Relaxed point defects in Ca3As4 (Fdd2)

Each is one defect in a periodic cell, named by the atoms that it adds and removes. Nearby atoms may have rearranged, and its site needn't be the most stable one. Unless it was free, the lattice is the bulk crystal's, which may come from another functional.

As in place of one Ca atom (As33Ca23, charge -1), relaxed in r2SCAN+rVV10:
56
Lattice="0 0 11.369 7.1195 -8.447 5.6845 7.1195 8.447 5.6845" pbc="T T T"
As 1.339 -0.722 3.377
Ca 3.474 1.373 3.934
As 4.763 -1.367 4.066
As 4.786 4.317 4.264
As 5.998 -5.682 5.518
As 5.793 0.117 5.74
Ca 3.458 -1.44 6.867
As 2.397 1.394 6.886
As 4.791 -4.181 7.181
As 7.485 -6.025 7.512
Ca 6.978 5.502 8.204
As 8.341 -2.796 8.316
As 5.901 2.81 8.283
As 1.278 -0.064 8.541
Ca 7.105 -0.001 8.55
Ca 10.613 -1.398 9.737
Ca 3.617 1.449 9.669
As 4.682 -1.354 9.789
As 9.541 1.426 9.758
As 9.347 -4.335 9.935
As 4.8 4.323 9.93
Ca 10.589 4.292 10.022
As 8.312 5.77 11.05
Ca 7.028 -2.809 11.114
Ca 7.19 2.897 11.125
As 5.901 -5.495 11.245
Ca 7.05 -8.318 11.438
Ca 0.098 -0.105 11.38
As 8.381 -0.039 11.39
As 5.823 0.12 11.411
As 2.467 1.54 12.399
Ca 3.425 -1.397 12.616
Ca 10.7 1.411 12.647
As 11.927 -1.269 12.682
Ca 10.639 -4.201 12.755
As 4.784 -4.107 12.949
As 9.418 4.036 12.949
Ca 7.07 5.651 13.934
Ca 7.217 -5.609 13.975
As 8.278 -2.772 13.971
As 5.932 2.873 13.964
Ca 7.091 0.036 14.231
As 13.314 0.184 14.217
Ca 10.642 -1.338 15.388
As 9.447 1.385 15.45
As 9.38 -4.26 15.621
Ca 10.684 4.188 15.686
Ca 7.147 2.811 16.778
As 8.303 5.573 16.831
Ca 7.059 -2.807 16.876
As 8.382 -0.112 17.13
As 11.836 -1.331 18.268
Ca 10.723 1.439 18.268
Ca 10.66 -4.171 18.449
As 9.357 4.098 18.528
As 12.956 0.095 19.952

As in place of one Ca atom (As33Ca23, charge -3), relaxed in r2SCAN+rVV10:
56
Lattice="0 0 11.369 7.1195 -8.447 5.6845 7.1195 8.447 5.6845" pbc="T T T"
As 1.327 -0.663 3.299
Ca 3.474 1.388 3.902
As 4.741 -1.385 4.052
As 4.811 4.369 4.315
Ca 3.582 -4.206 4.472
As 6.028 -5.934 5.189
Ca 6.953 -2.952 5.579
As 5.798 0.097 5.721
Ca 3.41 -1.383 6.84
As 2.395 1.419 6.86
As 7.362 -5.956 7.263
As 4.682 -3.833 7.508
Ca 6.983 5.51 8.246
As 8.381 -2.757 8.313
As 5.916 2.792 8.285
As 1.297 -0.084 8.512
Ca 7.108 -0.025 8.59
As 4.787 -1.447 9.717
Ca 10.634 -1.38 9.727
Ca 3.654 1.39 9.664
As 9.518 1.419 9.756
As 9.357 -4.315 9.943
As 4.801 4.309 9.939
Ca 7.034 -2.794 11.108
As 8.312 5.727 11.089
As 5.879 -5.509 11.229
Ca 7.204 2.878 11.152
Ca 0.118 -0.124 11.341
Ca 7.055 -8.347 11.416
As 8.432 -0.041 11.431
As 5.849 0.192 11.494
As 2.44 1.544 12.367
Ca 3.454 -1.391 12.58
Ca 10.811 1.547 12.613
As 11.92 -1.243 12.694
Ca 10.649 -4.181 12.769
As 9.365 4.07 12.944
As 4.786 -4.118 12.956
Ca 7.26 -5.622 13.935
Ca 7.065 5.636 13.942
As 8.286 -2.771 13.99
As 5.867 2.863 13.994
Ca 7.093 0.031 14.238
As 13.317 0.23 14.192
Ca 10.628 -1.346 15.391
As 9.45 1.372 15.467
As 9.378 -4.295 15.642
Ca 10.624 4.214 15.735
Ca 7.145 2.786 16.799
As 8.256 5.548 16.871
As 8.361 -0.148 17.136
As 11.829 -1.369 18.229
Ca 10.727 1.425 18.276
Ca 10.647 -4.187 18.462
As 9.371 4.105 18.589
As 12.968 0.104 19.933

As in place of one Ca atom (As33Ca23, charge -5), loosely relaxed in r2SCAN+rVV10:
56
Lattice="0 0 11.369 7.1195 -8.447 5.6845 7.1195 8.447 5.6845" pbc="T T T"
As 1.297 -0.731 3.363
As 4.681 -1.514 3.907
Ca 3.58 1.249 3.967
As 4.82 4.266 4.254
As 6.142 -5.629 5.47
As 5.837 0.443 6.032
Ca 3.503 -1.426 6.748
As 2.347 1.346 6.881
Ca 3.568 4.173 7.171
As 4.649 -4.027 7.294
As 5.942 2.538 7.983
Ca 6.863 5.456 8.157
Ca 7.143 -5.688 8.251
As 8.308 -2.879 8.357
As 1.312 -0.136 8.564
Ca 7.204 -0.036 8.603
Ca 3.746 1.5 9.646
As 4.794 -1.382 9.748
Ca 10.662 -1.454 9.77
As 9.588 1.365 9.764
As 9.384 -4.402 10.006
Ca 10.65 4.248 10.062
As 4.768 4.516 10.114
As 8.27 5.817 10.923
Ca 7.19 2.902 11.012
As 5.939 -5.614 11.13
Ca 7.032 -2.813 11.165
As 8.435 -0.079 11.438
As 5.864 0.152 11.449
As 2.526 1.552 12.338
Ca 3.361 -1.369 12.575
As 11.721 -1.432 12.641
Ca 10.899 1.414 12.552
As 4.836 -4.099 12.874
As 9.297 3.813 13.087
As 5.843 2.79 13.889
Ca 7.082 5.609 13.905
Ca 7.18 -5.671 14.01
As 8.254 -2.823 13.983
As 13.102 -0.053 14.211
Ca 7.044 -0.02 14.294
Ca 10.619 -1.357 15.384
As 9.413 1.388 15.397
As 9.374 -4.301 15.651
Ca 10.664 4.233 15.681
Ca 7.258 2.851 16.704
As 7.642 -7.577 16.767
Ca 6.971 -2.779 16.806
As 8.295 5.594 16.904
Ca 14.088 0.036 17.11
As 8.347 -0.144 17.174
Ca 10.71 1.403 18.22
As 11.845 -1.375 18.279
Ca 10.65 -4.143 18.432
As 9.412 4.063 18.527
As 12.893 0.09 19.98

As in place of one Ca atom (As33Ca23, charge -2, atomic moments summing to 0.5 μB), loosely relaxed in r2SCAN+rVV10:
56
Lattice="0 0 11.369 7.1195 -8.447 5.6845 7.1195 8.447 5.6845" pbc="T T T"
As 1.326 -0.683 3.33
Ca 3.47 1.379 3.922
As 4.752 -1.375 4.063
As 4.793 4.336 4.284
Ca 3.534 -4.189 4.403
As 6.01 -5.818 5.334
As 5.797 0.106 5.735
Ca 3.452 -1.435 6.875
As 2.405 1.396 6.877
As 4.704 -4.079 7.301
As 7.413 -5.968 7.386
Ca 6.985 5.507 8.226
As 8.364 -2.77 8.316
As 5.904 2.802 8.284
As 1.297 -0.086 8.529
Ca 7.11 -0.01 8.564
Ca 10.628 -1.385 9.734
Ca 3.622 1.432 9.672
As 9.522 1.423 9.75
As 4.738 -1.371 9.782
As 9.349 -4.323 9.939
As 4.804 4.325 9.938
Ca 7.036 -2.803 11.114
Ca 7.19 2.887 11.133
As 8.317 5.731 11.085
As 5.898 -5.503 11.234
Ca 7.062 -8.342 11.432
Ca 0.111 -0.101 11.364
As 8.402 -0.037 11.41
As 5.831 0.149 11.446
As 2.446 1.56 12.392
Ca 3.43 -1.391 12.608
Ca 10.747 1.474 12.624
As 11.926 -1.26 12.682
Ca 10.643 -4.192 12.763
As 4.788 -4.113 12.949
As 9.358 4.052 12.949
Ca 7.054 5.647 13.946
Ca 7.243 -5.62 13.962
As 8.283 -2.768 13.98
As 5.9 2.863 13.978
Ca 7.091 0.032 14.239
As 13.311 0.211 14.205
Ca 10.643 -1.338 15.389
As 9.451 1.381 15.454
As 9.382 -4.269 15.632
Ca 10.671 4.211 15.699
Ca 7.152 2.803 16.786
As 8.29 5.565 16.847
Ca 7.009 -2.876 16.905
As 8.375 -0.13 17.127
As 11.838 -1.349 18.25
Ca 10.732 1.43 18.268
Ca 10.654 -4.171 18.458
As 9.368 4.102 18.555
As 12.973 0.107 19.953

One Ca vacancy (As72Ca53, charge -2), relaxed in r2SCAN+rVV10:
125
Lattice="-7.1195 -8.447 -11.369 -7.1195 8.447 -11.369 7.1195 0 -14.2113" pbc="T T T"
As -5.851 -0.064 -34.145
Ca -7.117 0.078 -31.318
Ca -3.626 -1.393 -30.087
As -4.73 1.382 -30.051
Ca -3.571 4.225 -29.87
As -5.844 -0.075 -28.402
As -8.379 0.091 -28.402
As -2.372 -1.377 -27.192
Ca -3.489 1.405 -27.248
Ca -3.566 -4.214 -26.997
As -4.826 4.137 -26.977
As -2.285 4.304 -26.981
As -1.25 -5.608 -25.88
As -5.951 -2.829 -25.81
As -8.285 2.852 -25.777
Ca -7.098 -0.001 -25.575
As -1.255 0.081 -25.549
As -9.47 -1.389 -24.376
Ca -3.589 -1.436 -24.382
Ca -10.615 1.393 -24.382
As -4.711 1.364 -24.363
As -2.353 7.068 -24.366
As -4.741 -4.268 -24.172
Ca -3.539 4.234 -24.155
As -2.172 -4.235 -24.086
Ca -7.142 -2.847 -22.998
Ca -7.048 2.81 -22.975
Ca -0.049 5.668 -22.993
As 1.22 -2.797 -22.947
As -1.156 2.862 -22.94
As -1.225 -8.28 -22.751
As -5.833 -0.096 -22.715
Ca 0.02 -0.016 -22.72
As -8.385 0.076 -22.712
Ca -10.743 -1.437 -21.562
Ca -3.481 1.411 -21.569
Ca -3.571 7.072 -21.587
As -2.382 -1.363 -21.501
As -11.717 1.309 -21.543
As 2.391 1.378 -21.504
As 2.253 -4.341 -21.361
Ca -3.529 -4.237 -21.315
As -4.82 4.141 -21.289
As -2.276 4.318 -21.291
Ca -0.057 -2.854 -20.197
As -1.215 -5.537 -20.056
As -5.939 -2.85 -20.116
Ca 0.074 2.824 -20.142
As -8.292 2.859 -20.101
As 1.179 5.612 -20.104
As 1.271 -0.085 -19.857
Ca -7.121 0.007 -19.891
As -1.265 0.095 -19.856
Ca -10.653 1.418 -18.755
Ca -3.488 -7.021 -18.712
As -9.495 -1.37 -18.668
Ca -3.63 -1.409 -18.711
As -4.728 1.378 -18.678
Ca 3.627 1.409 -18.704
As -2.369 7.091 -18.693
As 2.29 4.15 -18.454
Ca -3.546 4.235 -18.468
As -4.859 -4.312 -18.43
As -2.318 -4.119 -18.384
As -9.429 4.336 -18.447
As -8.299 -5.592 -17.254
Ca 0.06 -5.621 -17.3
Ca -7.175 -2.816 -17.295
As 1.187 -2.847 -17.261
Ca -7.073 2.836 -17.316
As -5.925 5.603 -17.255
Ca -0.053 5.644 -17.293
As -1.167 2.858 -17.249
As -5.847 -0.078 -17.025
Ca 0.005 -0.005 -17.036
As -8.39 0.098 -17.028
Ca -3.491 1.41 -15.878
Ca -3.613 7.053 -15.871
As -4.734 -7.074 -15.83
As -2.374 -1.363 -15.827
Ca 3.515 -1.403 -15.848
As 2.38 1.36 -15.829
Ca -3.559 -4.221 -15.616
As -9.412 -4.13 -15.609
As -4.824 4.138 -15.604
As -2.277 4.318 -15.598
Ca -7.061 -5.617 -14.433
As -5.939 -2.841 -14.415
Ca -0.061 -2.818 -14.448
As -8.297 2.847 -14.429
Ca 0.101 2.833 -14.438
Ca -7.18 5.629 -14.441
As 1.277 -0.08 -14.168
Ca -7.114 -0.012 -14.199
As -1.268 0.101 -14.171
Ca -3.619 -1.407 -13.025
As -4.733 1.367 -12.995
Ca 3.684 1.419 -13.03
As -4.83 -4.314 -12.77
As -2.289 -4.142 -12.755
Ca -3.552 4.217 -12.78
As 1.195 -2.849 -11.574
Ca -7.049 2.811 -11.622
As -1.18 2.839 -11.572
As -5.938 5.582 -11.588
Ca -7.168 -2.884 -11.542
Ca 0.013 -0.001 -11.352
Ca -7.085 -8.33 -11.323
As -5.839 -0.099 -11.337
As -2.375 -1.372 -10.157
Ca -3.493 1.398 -10.186
As 2.378 1.371 -10.141
Ca -3.635 -4.274 -9.936
As -4.841 4.121 -9.926
As -2.289 4.295 -9.921
Ca -0.078 -2.825 -8.766
Ca 0.072 2.812 -8.771
As 1.284 -0.096 -8.49
As -1.263 0.079 -8.502
Ca -3.629 -1.41 -7.354
Ca -3.557 4.23 -7.1
Ca 0.003 0.005 -5.672
As -2.378 -1.368 -4.463
As 1.272 -0.086 -2.807
As -1.261 0.086 -2.804
